Relaxed structures from a DFT study of interstitial H next to interstitial H in TiO2 (P42/mnm)

They can include metastable forms, forms that only their symmetry keeps from distorting, and reference structures, such as a clean host or a free molecule. Many lattices were held, and may come from another functional. Learned potentials proposed many of the starting structures, and made any amorphous part.

A supercell with the defect (2 H, 52 O and 26 Ti atoms, charge +2), relaxed in r2SCAN:
80
Lattice="-9.1924 0 -2.9532 0 -4.5962 8.8595 -4.5962 9.1924 0" pbc="T T T"
O -5.456 0.912 -1.492
O -8.315 3.669 -1.495
O -10.094 5.514 -1.467
Ti -11.535 6.931 -1.48
O -12.928 8.276 -1.492
Ti -6.88 2.46 -1.42
Ti -9.133 0.011 -0.047
Ti -4.69 0.018 -0.031
O -7.77 1.39 -0.004
O -3.184 1.39 0.005
O -10.604 3.211 -0.003
O -6.003 3.208 0.02
Ti -4.601 4.675 0.02
O -12.39 5.991 -0.003
O -7.791 5.963 0
O -3.179 5.987 -0.007
O -10.621 7.807 -0.008
O -6.042 7.787 -0.012
Ti -4.809 9.157 -0.02
Ti -9.212 4.607 0.073
O -8.318 -0.903 1.472
O -3.706 -0.909 1.471
O -10.088 0.918 1.461
O -5.483 0.909 1.479
O -0.888 0.921 1.467
Ti -6.9 2.234 1.506
Ti -2.311 2.342 1.451
Ti -11.501 2.369 1.465
O -8.303 3.672 1.481
O -3.714 3.701 1.482
O -10.075 5.494 1.48
O -5.489 5.505 1.476
Ti -11.564 6.887 1.457
Ti -6.987 6.896 1.511
O -5.985 -1.375 2.923
O -1.414 -1.389 2.941
Ti -4.499 0.03 2.941
Ti -9.263 0.11 2.883
Ti -4.634 4.588 2.936
O -7.774 1.349 2.969
O -3.178 1.402 2.953
O -10.6 3.211 2.957
O -6.009 3.198 2.953
Ti -9.136 4.571 2.967
O -12.339 5.977 2.957
O -7.774 5.978 2.963
Ti -6.633 -2.27 4.371
Ti -2.189 -2.26 4.436
H -9 -1.883 4.408
O -3.703 -0.905 4.432
O -10.06 0.917 4.433
O -5.465 0.91 4.422
Ti -11.495 2.366 4.434
O -12.926 3.68 4.432
O -8.291 3.663 4.428
O -3.706 3.693 4.431
O -10.037 5.495 4.436
O -5.474 5.509 4.437
O -8.389 -1.119 4.452
Ti -6.817 2.297 4.458
O -7.667 -3.371 5.916
O -3.163 -3.214 5.902
O -10.627 -1.369 5.899
O -6.015 -1.369 5.899
O -1.415 -1.37 5.918
Ti -4.526 0.055 5.879
O -7.778 1.345 5.886
O -3.178 1.398 5.907
O -6.017 3.201 5.919
O -10.639 3.258 5.91
Ti -9.055 4.571 5.938
Ti -4.535 4.626 5.918
H -7.07 -4.143 5.978
Ti -9.28 0.084 5.973
O -0.844 -3.62 7.38
Ti -2.428 -2.264 7.394
O -3.728 -0.904 7.382
O -5.492 0.905 7.385
Ti -6.911 2.227 7.367
O -8.308 3.663 7.396

A supercell with the defect (2 H, 52 O and 26 Ti atoms, charge +2), relaxed in PBEsol:
80
Lattice="-9.1924 0 -2.9532 0 -4.5962 8.8595 -4.5962 9.1924 0" pbc="T T T"
O -5.454 0.913 -1.494
O -8.314 3.669 -1.496
O -10.096 5.512 -1.467
Ti -11.542 6.925 -1.484
O -12.932 8.274 -1.491
Ti -6.883 2.459 -1.421
Ti -9.129 0.013 -0.048
Ti -4.703 0.023 -0.031
Ti -0.212 -0.024 -0.018
O -7.772 1.39 -0.003
O -3.183 1.391 0.007
O -10.601 3.209 -0.003
O -5.999 3.202 0.021
Ti -4.617 4.681 0.018
O -12.392 5.993 -0.004
O -7.792 5.966 0
O -3.178 5.986 -0.01
O -10.62 7.804 -0.01
O -6.038 7.787 -0.014
Ti -9.209 4.615 0.078
O -8.318 -0.902 1.474
O -3.706 -0.906 1.47
O -10.093 0.913 1.461
O -5.485 0.907 1.481
O -0.886 0.922 1.469
Ti -6.907 2.239 1.511
Ti -2.316 2.348 1.45
Ti -11.491 2.373 1.464
O -8.301 3.674 1.48
O -3.714 3.703 1.483
O -10.076 5.493 1.48
O -5.492 5.503 1.476
Ti -11.565 6.897 1.455
Ti -6.991 6.908 1.514
O -5.984 -1.377 2.919
O -1.413 -1.391 2.939
Ti -4.497 0.035 2.942
Ti -9.265 0.11 2.887
Ti -4.632 4.584 2.933
O -7.776 1.349 2.97
O -3.179 1.404 2.953
O -10.597 3.208 2.956
O -6.009 3.196 2.953
Ti -9.133 4.581 2.972
O -12.335 5.975 2.954
O -7.774 5.98 2.962
Ti -6.635 -2.265 4.372
Ti -2.179 -2.262 4.439
H -9.022 -1.911 4.404
O -3.703 -0.904 4.432
O -10.058 0.916 4.434
O -5.466 0.907 4.421
Ti -11.497 2.371 4.434
O -12.928 3.679 4.431
O -8.292 3.663 4.427
O -3.704 3.694 4.429
O -10.036 5.495 4.435
O -5.475 5.506 4.438
O -8.399 -1.134 4.451
Ti -6.811 2.295 4.464
O -7.655 -3.386 5.919
O -3.162 -3.213 5.901
O -10.629 -1.369 5.899
O -6.019 -1.37 5.9
O -1.416 -1.371 5.919
Ti -4.516 0.053 5.876
O -7.779 1.347 5.885
O -3.18 1.401 5.907
O -6.018 3.2 5.921
O -10.65 3.27 5.911
Ti -9.048 4.569 5.938
Ti -4.521 4.631 5.916
H -7.045 -4.171 5.977
Ti -9.277 0.082 5.975
O -0.831 -3.605 7.378
Ti -2.432 -2.263 7.398
O -3.729 -0.902 7.381
O -5.496 0.903 7.384
Ti -6.912 2.233 7.368
O -8.309 3.664 7.399

A supercell with the defect (2 H, 52 O and 26 Ti atoms, charge +2), relaxed in RPBE:
80
Lattice="-9.1924 0 -2.9532 0 -4.5962 8.8595 -4.5962 9.1924 0" pbc="T T T"
O -5.45 0.929 -1.498
O -8.323 3.657 -1.496
O -10.09 5.526 -1.464
Ti -11.543 6.924 -1.482
O -12.937 8.264 -1.497
Ti -6.878 2.461 -1.422
Ti -9.124 0.002 -0.046
Ti -4.713 0.028 -0.031
Ti -0.221 -0.014 -0.017
O -7.762 1.378 -0.006
O -3.176 1.375 0.009
O -10.604 3.222 -0.004
O -6.003 3.214 0.024
Ti -4.616 4.683 0.017
O -12.388 5.981 -0.005
O -7.784 5.952 -0.001
O -3.171 5.975 -0.011
O -10.627 7.815 -0.009
O -6.043 7.795 -0.013
Ti -9.21 4.61 0.074
Ti -2.316 2.349 1.449
O -8.324 -0.915 1.477
O -3.712 -0.916 1.464
O -10.085 0.926 1.458
O -5.477 0.921 1.484
O -0.878 0.938 1.473
Ti -6.914 2.235 1.509
Ti -11.487 2.369 1.464
O -8.305 3.662 1.48
O -3.718 3.694 1.481
O -10.071 5.505 1.48
O -5.489 5.516 1.477
Ti -11.567 6.883 1.458
Ti -6.991 6.904 1.511
O -5.99 -1.361 2.915
O -1.415 -1.377 2.936
Ti -4.49 0.029 2.938
Ti -9.267 0.111 2.889
Ti -4.636 4.581 2.933
O -7.768 1.336 2.975
O -3.171 1.394 2.953
O -10.599 3.22 2.956
O -6.014 3.207 2.952
Ti -9.131 4.583 2.972
O -12.328 5.965 2.961
O -7.768 5.972 2.965
Ti -6.628 -2.257 4.371
Ti -2.174 -2.258 4.44
H -9.012 -1.902 4.408
O -3.708 -0.921 4.431
O -10.055 0.928 4.434
O -5.459 0.915 4.421
Ti -11.494 2.375 4.436
O -8.296 3.649 4.426
O -12.932 3.669 4.435
O -3.71 3.682 4.429
O -10.03 5.503 4.437
O -5.468 5.517 4.438
O -8.396 -1.134 4.451
Ti -6.804 2.291 4.462
O -7.659 -3.385 5.915
O -3.155 -3.224 5.895
O -10.632 -1.359 5.896
O -6.022 -1.353 5.901
O -1.422 -1.357 5.923
Ti -4.511 0.05 5.878
O -7.773 1.336 5.883
O -3.17 1.39 5.907
O -6.02 3.214 5.923
O -10.643 3.273 5.912
Ti -9.046 4.557 5.936
Ti -4.524 4.62 5.917
H -7.054 -4.16 5.968
Ti -9.282 0.083 5.974
O -0.835 -3.599 7.374
Ti -2.436 -2.275 7.396
O -3.737 -0.915 7.384
O -5.489 0.914 7.381
Ti -6.916 2.231 7.367
O -8.313 3.653 7.402
